Relaxed structures from a DFT study of Al(N(CH3)2)2F adsorbed on Al-terminated RuAl(100)

They can include metastable forms and reference structures, such as a clean host or a free molecule. Learned potentials proposed many of the starting structures, and made any amorphous part.

A slab (Al49C4FH12N2Ru36), relaxed in rev-vdW-DF2 with the first 48 atoms held:
104
Lattice="10.7907 0 0 -4.1503 9.9606 0 0 0 25" pbc="T T F"
Al 0 0 6
Al 4.15 0.83 6
Al 8.3 1.66 6
Al 1.66 2.49 6
Al 5.81 3.32 6
Al -0.83 4.15 6
Al 3.32 4.98 6
Al 7.471 5.81 6
Al 0.83 6.64 6
Al 4.98 7.471 6
Al -1.66 8.3 6
Al 2.49 9.131 6
Ru 2.075 0.415 7.496
Ru 6.225 1.245 7.496
Ru -0.415 2.075 7.496
Ru 3.735 2.905 7.496
Ru 7.886 3.735 7.496
Ru 1.245 4.565 7.496
Ru 5.395 5.395 7.496
Ru -1.245 6.225 7.496
Ru 2.905 7.056 7.496
Ru 7.055 7.886 7.496
Ru 0.415 8.716 7.496
Ru 4.565 9.546 7.496
Al 0 0 8.993
Al 4.15 0.83 8.993
Al 8.3 1.66 8.993
Al 1.66 2.49 8.993
Al 5.81 3.32 8.993
Al -0.83 4.15 8.993
Al 3.32 4.98 8.993
Al 7.471 5.81 8.993
Al 0.83 6.64 8.993
Al 4.98 7.471 8.993
Al -1.66 8.3 8.993
Al 2.49 9.131 8.993
Ru 2.075 0.415 10.489
Ru 6.225 1.245 10.489
Ru -0.415 2.075 10.489
Ru 3.735 2.905 10.489
Ru 7.886 3.735 10.489
Ru 1.245 4.565 10.489
Ru 5.395 5.395 10.489
Ru -1.245 6.225 10.489
Ru 2.905 7.056 10.489
Ru 7.055 7.886 10.489
Ru 0.415 8.716 10.489
Ru 4.565 9.546 10.489
Al 7.451 5.806 11.944
Al 10.783 0 11.95
Al 4.156 0.827 11.968
Al 8.293 1.656 11.955
Al 1.667 2.505 11.963
Al 5.802 3.313 11.96
Al -0.812 4.152 11.957
Al 3.307 5.01 12.013
Al 0.861 6.647 12.008
Al 4.946 7.464 11.982
Al -1.634 8.309 11.954
Al 2.492 9.095 12.012
Ru 2.069 0.419 13.502
Ru 6.229 1.239 13.528
Ru -0.416 2.071 13.486
Ru 3.735 2.905 13.534
Ru 7.885 3.737 13.493
Ru 5.378 5.386 13.512
Ru -1.28 6.218 13.478
Ru 7.075 7.893 13.473
Ru 4.551 9.548 13.514
Ru 1.265 4.577 13.559
Ru 0.442 8.715 13.556
Ru 2.886 7.05 13.907
Al 10.782 0.003 14.762
Al 4.138 0.827 14.774
Al 8.315 1.677 14.77
Al 1.643 2.487 14.774
Al 5.83 3.312 14.771
Al -0.83 4.137 14.755
Al 7.455 5.806 14.759
Al 5.096 7.494 14.762
Al -1.654 8.312 14.756
Al 0.62 6.599 14.87
Al 3.386 4.847 14.996
Al 2.506 9.278 14.994
Al 2.674 7.009 16.401
F 0.909 6.658 16.752
N 3.36 5.328 17.069
N 2.663 8.825 17.067
H 5.369 6.027 17.178
H 4.787 8.949 17.179
H 1.481 4.39 17.396
H 0.568 8.974 17.391
H 8.084 0.452 17.718
H 5.143 4.347 17.717
C 4.683 5.355 17.717
C 3.895 9.306 17.718
H 5.662 0.447 17.89
H 2.901 3.426 17.895
C 2.475 4.447 17.857
C 1.507 9.302 17.853
H 4.601 5.696 18.766
H 3.949 8.959 18.766
H 2.364 4.812 18.894
H 1.543 8.924 18.891

A slab (Al49C4FH12N2Ru36), relaxed in rev-vdW-DF2 with the first 48 atoms held:
104
Lattice="10.7907 0 0 -4.1503 9.9606 0 0 0 25" pbc="T T F"
Al 0 0 6
Al 4.15 0.83 6
Al 8.3 1.66 6
Al 1.66 2.49 6
Al 5.81 3.32 6
Al -0.83 4.15 6
Al 3.32 4.98 6
Al 7.471 5.81 6
Al 0.83 6.64 6
Al 4.98 7.471 6
Al -1.66 8.3 6
Al 2.49 9.131 6
Ru 2.075 0.415 7.496
Ru 6.225 1.245 7.496
Ru -0.415 2.075 7.496
Ru 3.735 2.905 7.496
Ru 7.886 3.735 7.496
Ru 1.245 4.565 7.496
Ru 5.395 5.395 7.496
Ru -1.245 6.225 7.496
Ru 2.905 7.056 7.496
Ru 7.055 7.886 7.496
Ru 0.415 8.716 7.496
Ru 4.565 9.546 7.496
Al 0 0 8.993
Al 4.15 0.83 8.993
Al 8.3 1.66 8.993
Al 1.66 2.49 8.993
Al 5.81 3.32 8.993
Al -0.83 4.15 8.993
Al 3.32 4.98 8.993
Al 7.471 5.81 8.993
Al 0.83 6.64 8.993
Al 4.98 7.471 8.993
Al -1.66 8.3 8.993
Al 2.49 9.131 8.993
Ru 2.075 0.415 10.489
Ru 6.225 1.245 10.489
Ru -0.415 2.075 10.489
Ru 3.735 2.905 10.489
Ru 7.886 3.735 10.489
Ru 1.245 4.565 10.489
Ru 5.395 5.395 10.489
Ru -1.245 6.225 10.489
Ru 2.905 7.056 10.489
Ru 7.055 7.886 10.489
Ru 0.415 8.716 10.489
Ru 4.565 9.546 10.489
Al 4.157 0.828 11.951
Al 8.298 1.651 11.952
Al 1.665 2.498 11.952
Al 5.802 3.347 11.966
Al -0.823 4.156 11.952
Al 3.323 5.015 12.023
Al 7.443 5.808 11.966
Al 0.867 6.644 11.993
Al 4.95 7.454 12.023
Al -1.656 8.294 11.951
Al 2.501 9.095 11.992
Al 6.635 9.953 11.952
Ru 2.085 0.408 13.482
Ru 6.226 1.257 13.494
Ru -0.417 2.077 13.478
Ru 3.737 2.891 13.51
Ru 7.893 3.731 13.504
Ru 1.261 4.57 13.518
Ru -1.256 6.221 13.494
Ru 7.069 7.89 13.51
Ru 0.422 8.71 13.507
Ru 4.567 9.53 13.518
Ru 5.356 5.421 13.597
Ru 2.939 7.033 14.034
Al 0.017 0.026 14.749
Al 4.144 0.824 14.774
Al 8.314 1.651 14.761
Al 1.643 2.465 14.75
Al 5.822 3.329 14.757
Al -0.817 4.141 14.761
Al 7.467 5.797 14.757
Al 0.711 6.624 14.818
Al -1.657 8.308 14.774
Al 2.459 9.247 14.817
Al 3.3 4.762 15.012
Al 5.173 7.575 15.011
Al 3.168 6.879 16.623
N 3.161 4.951 17.027
N 4.944 7.633 17.026
H 1.034 5.111 17.165
H 3.964 9.527 17.17
H 5.189 4.372 17.293
H 6.274 5.994 17.287
H 1.686 3.499 17.554
C 1.871 4.589 17.649
C 4.775 8.961 17.65
H 5.704 9.558 17.551
F 2.092 7.596 17.735
H 3.992 3.151 17.781
C 4.21 4.236 17.771
C 6.015 6.947 17.767
H 6.927 7.574 17.776
H 1.867 4.856 18.72
H 4.532 8.859 18.722
H 4.277 4.582 18.819
H 5.725 6.747 18.815
